Relaxed structures: R-3 ZnTiO3(0001) on P-3m1 Ge2Sb2Te5(0001)

3 cells of ZnTiO3(0001) on 4 of Ge2Sb2Te5(0001), with [01-10] along [11-20]; the film is strained by −3.4% and −3.4% in the plane and +3.1% along its normal. The learned potential PET-MAD placed the film on the substrate, for up to three pairs of terminations. DFT then relaxed up to 6 Å on each side of the interface, with the rest of the substrate held and the rest of the film rigid, and the same atoms of each slab alone.

The interface (16 Ge, 72 O, 16 Sb, 40 Te, 24 Ti and 24 Zn atoms), relaxed in r2SCAN+rVV10:
192
Lattice="8.4865 0 0 -4.2433 7.3495 0 0 0 64.8" pbc="T T F"
Te 2.125 1.227 6.696
Te 6.368 1.227 6.696
Te 0.003 4.902 6.696
Te 4.247 4.902 6.696
Sb 0.006 0.004 8.402
Sb 4.249 0.004 8.402
Sb -2.116 3.679 8.402
Sb 2.127 3.679 8.402
Te 0.002 2.452 10.417
Te 4.245 2.452 10.417
Te -2.12 6.127 10.417
Te 2.124 6.127 10.417
Ge 2.122 1.225 12.077
Ge 6.365 1.225 12.077
Ge 0 4.9 12.077
Ge 4.243 4.9 12.077
Te 0 0 13.796
Te 4.243 0 13.796
Te -2.122 3.675 13.796
Te 2.122 3.675 13.796
Ge 0 2.45 15.515
Ge 4.243 2.45 15.515
Ge -2.122 6.125 15.515
Ge 2.122 6.125 15.515
Te 2.122 1.225 17.174
Te 6.365 1.225 17.174
Te 0 4.9 17.174
Te 4.243 4.9 17.174
Sb 0 0 19.203
Sb 4.243 0 19.203
Sb -2.122 3.675 19.203
Sb 2.122 3.675 19.203
Te 0 2.45 20.906
Te 4.243 2.45 20.906
Te -2.122 6.125 20.906
Te 2.122 6.125 20.906
Te 2.122 1.225 24.016
Te 6.365 1.225 24.016
Te 0 4.9 24.016
Te 4.243 4.9 24.016
Sb 0 0 25.719
Sb 4.243 0 25.719
Sb -2.122 3.675 25.719
Sb 2.122 3.675 25.719
Te 0 2.45 27.748
Te 4.243 2.45 27.748
Te -2.122 6.125 27.748
Te 2.122 6.125 27.748
Ge 2.122 1.225 29.407
Ge 6.365 1.225 29.407
Ge 0 4.9 29.407
Ge 4.243 4.9 29.407
Te 0 0 31.126
Te 4.243 0 31.126
Te -2.122 3.675 31.126
Te 2.122 3.675 31.126
Ge 0 2.45 32.845
Ge 4.243 2.45 32.845
Ge -2.122 6.125 32.845
Ge 2.122 6.125 32.845
Te 2.144 1.208 34.505
Te 6.362 1.212 34.524
Te 0.029 4.862 34.515
Te 4.285 4.91 34.524
Sb 4.308 0.059 36.508
Sb 2.029 3.724 36.497
Sb 4.24 7.255 36.523
Sb 6.356 3.672 36.615
Te 0.056 2.465 38.239
Te 4.272 2.394 38.252
Te -2.133 6.123 38.252
Te 2.14 6.102 38.276
Zn 4.944 1.198 40.772
Zn 0.72 3.625 40.77
Zn -3.513 6.105 40.765
O 3.368 0.318 41.242
O 6.481 0.26 41.246
O 0.756 0.559 41.242
O 2.27 2.701 41.243
O 3.393 5.243 41.245
O 0.763 5.426 41.246
O -0.869 2.809 41.329
O 5.03 2.981 41.329
O -2.014 5.136 41.326
Ti 7.785 1.193 42.165
Ti 3.549 3.65 42.165
Ti -0.697 6.085 42.164
Ti 2.133 1.193 42.588
Ti 2.129 6.094 42.586
Ti 6.373 3.64 42.663
O 0.664 1.886 43.509
O 3.465 2.117 43.51
O 4.887 4.344 43.55
O 2.255 4.471 43.498
O -0.762 4.579 43.548
O 0.664 6.796 43.499
O -1.979 6.924 43.509
O 3.473 7.011 43.499
O 6.51 2.003 43.55
Zn 4.947 1.187 44.459
Zn 0.726 3.635 44.458
Zn 4.961 6.105 44.458
Zn 7.784 1.193 45.092
Zn 3.547 3.644 45.092
Zn -0.698 6.089 45.092
O 0.789 0.253 46.015
O 6.231 0.373 46.017
O 3.614 0.5 46.016
O 5.032 2.703 46.015
O 1.988 2.823 46.017
O -0.63 2.95 46.016
O 0.789 5.153 46.015
O -2.256 5.273 46.017
O 3.614 5.4 46.016
Ti 2.13 1.192 46.874
Ti 6.373 3.642 46.874
Ti 2.13 6.092 46.874
Ti 4.959 1.192 47.416
Ti 0.716 3.642 47.416
Ti 4.959 6.092 47.416
O 3.475 1.883 48.274
O 0.858 2.011 48.273
O 6.299 2.131 48.274
O -0.768 4.333 48.274
O 5.101 4.461 48.273
O 2.055 4.581 48.274
O 3.475 6.783 48.274
O 0.858 6.911 48.273
O -2.188 7.031 48.274
Zn 7.787 1.192 49.202
Zn 3.543 3.641 49.202
Zn -0.7 6.091 49.202
Zn 2.13 1.192 49.841
Zn 6.373 3.642 49.841
Zn 2.129 6.092 49.841
O 3.618 0.253 50.767
O 0.573 0.373 50.769
O 6.442 0.5 50.768
O -0.625 2.703 50.767
O 4.817 2.823 50.769
O 2.199 2.95 50.768
O 3.618 5.153 50.767
O 0.573 5.273 50.769
O -2.044 5.4 50.768
Ti 4.959 1.192 51.626
Ti 0.716 3.642 51.626
Ti 4.959 6.092 51.626
Ti 7.788 1.192 52.168
Ti 3.544 3.642 52.168
Ti -0.699 6.092 52.168
O 6.304 1.883 53.026
O 3.687 2.011 53.025
O 0.641 2.131 53.026
O 2.061 4.333 53.026
O -0.557 4.461 53.025
O 4.884 4.581 53.026
O -2.183 6.783 53.026
O 3.687 6.911 53.025
O 0.641 7.031 53.026
Zn 2.13 1.192 53.962
Zn 6.373 3.641 53.962
Zn 2.129 6.091 53.962
Zn 4.96 1.192 54.576
Zn 0.717 3.642 54.576
Zn 4.96 6.092 54.576
O 6.442 0.269 55.522
O 3.421 0.371 55.522
O 0.778 0.488 55.52
O 2.199 2.718 55.522
O -0.823 2.821 55.522
O 5.021 2.937 55.52
O -2.044 5.168 55.522
O 3.421 5.271 55.522
O 0.778 5.387 55.52
Ti 7.79 1.192 56.423
Ti 3.547 3.641 56.423
Ti -0.697 6.091 56.423
Ti 2.132 1.191 56.89
Ti 6.376 3.641 56.89
Ti 2.133 6.091 56.89
O 0.66 1.826 57.778
O 6.559 2.048 57.775
O 3.421 2.147 57.775
O 4.903 4.276 57.778
O 2.316 4.498 57.775
O -0.823 4.597 57.775
O 0.66 6.726 57.778
O -1.927 6.948 57.775
O 3.421 7.047 57.775
Zn 4.962 1.19 58.101
Zn 0.718 3.639 58.101
Zn 4.962 6.089 58.101

The strained slab of R-3 ZnTiO3(0001) alone (72 O, 24 Ti and 24 Zn atoms), relaxed in r2SCAN+rVV10:
120
Lattice="8.4865 0 0 -4.2433 7.3495 0 0 0 30.24" pbc="T T F"
Zn 4.955 1.189 6.532
Zn 0.712 3.639 6.532
Zn 4.955 6.088 6.531
O 6.495 0.234 6.865
O 3.359 0.334 6.865
O 0.77 0.55 6.864
O 2.252 2.683 6.865
O -0.885 2.783 6.865
O 5.013 2.999 6.865
O -1.992 5.133 6.864
O 3.358 5.234 6.864
O 0.769 5.449 6.865
Ti 7.785 1.189 7.747
Ti 3.541 3.64 7.746
Ti -0.703 6.088 7.747
Ti 2.127 1.189 8.217
Ti 6.369 3.638 8.217
Ti 2.126 6.089 8.217
O 0.651 1.895 9.114
O 6.497 2.008 9.115
O 3.475 2.114 9.115
O 4.894 4.345 9.114
O 2.253 4.458 9.114
O -0.768 4.564 9.114
O 0.651 6.795 9.115
O -1.99 6.907 9.115
O 3.475 7.014 9.114
Zn 4.955 1.19 10.069
Zn 0.712 3.639 10.068
Zn 4.955 6.089 10.068
Zn 7.784 1.19 10.682
Zn 3.54 3.64 10.682
Zn -0.703 6.09 10.682
O 0.785 0.252 11.615
O 6.227 0.371 11.617
O 3.61 0.498 11.616
O 5.029 2.702 11.615
O 1.984 2.821 11.617
O -0.633 2.948 11.616
O 0.785 5.152 11.615
O -2.259 5.271 11.617
O 3.61 5.398 11.616
Ti 2.126 1.19 12.474
Ti 6.369 3.64 12.474
Ti 2.126 6.09 12.474
Ti 4.955 1.191 13.016
Ti 0.712 3.641 13.016
Ti 4.955 6.09 13.016
O 3.471 1.882 13.874
O 0.854 2.01 13.873
O 6.295 2.13 13.874
O -0.772 4.332 13.874
O 5.097 4.459 13.873
O 2.052 4.579 13.874
O 3.471 6.782 13.874
O 0.854 6.909 13.873
O -2.192 7.029 13.874
Zn 7.783 1.19 14.801
Zn 3.54 3.64 14.801
Zn -0.703 6.09 14.801
Zn 2.126 1.191 15.441
Zn 6.369 3.641 15.441
Zn 2.126 6.09 15.441
O 3.614 0.252 16.367
O 0.57 0.371 16.369
O 6.439 0.498 16.368
O -0.629 2.702 16.367
O 4.813 2.821 16.369
O 2.195 2.948 16.368
O 3.614 5.152 16.367
O 0.57 5.271 16.369
O -2.048 5.398 16.368
Ti 4.955 1.19 17.226
Ti 0.712 3.64 17.226
Ti 4.955 6.09 17.226
Ti 7.784 1.191 17.767
Ti 3.541 3.641 17.767
Ti -0.703 6.09 17.767
O 6.3 1.882 18.625
O 3.683 2.01 18.624
O 0.637 2.13 18.626
O 2.057 4.332 18.625
O -0.56 4.459 18.624
O 4.881 4.579 18.626
O -2.186 6.782 18.625
O 3.683 6.909 18.624
O 0.637 7.029 18.626
Zn 2.126 1.19 19.561
Zn 6.369 3.64 19.561
Zn 2.126 6.09 19.561
Zn 4.956 1.191 20.176
Zn 0.713 3.641 20.176
Zn 4.956 6.091 20.176
O 6.439 0.267 21.121
O 3.417 0.369 21.122
O 0.774 0.486 21.12
O 2.195 2.717 21.121
O -0.826 2.819 21.122
O 5.018 2.936 21.12
O -2.048 5.167 21.121
O 3.417 5.269 21.122
O 0.774 5.386 21.12
Ti 7.786 1.19 22.022
Ti 3.543 3.64 22.022
Ti -0.7 6.09 22.022
Ti 2.129 1.19 22.49
Ti 6.372 3.64 22.49
Ti 2.129 6.09 22.49
O 0.656 1.825 23.378
O 6.555 2.047 23.375
O 3.417 2.146 23.375
O 4.899 4.275 23.378
O 2.312 4.497 23.375
O -0.826 4.596 23.375
O 0.656 6.724 23.378
O -1.931 6.946 23.375
O 3.417 7.045 23.375
Zn 4.958 1.188 23.701
Zn 0.715 3.638 23.701
Zn 4.958 6.088 23.701
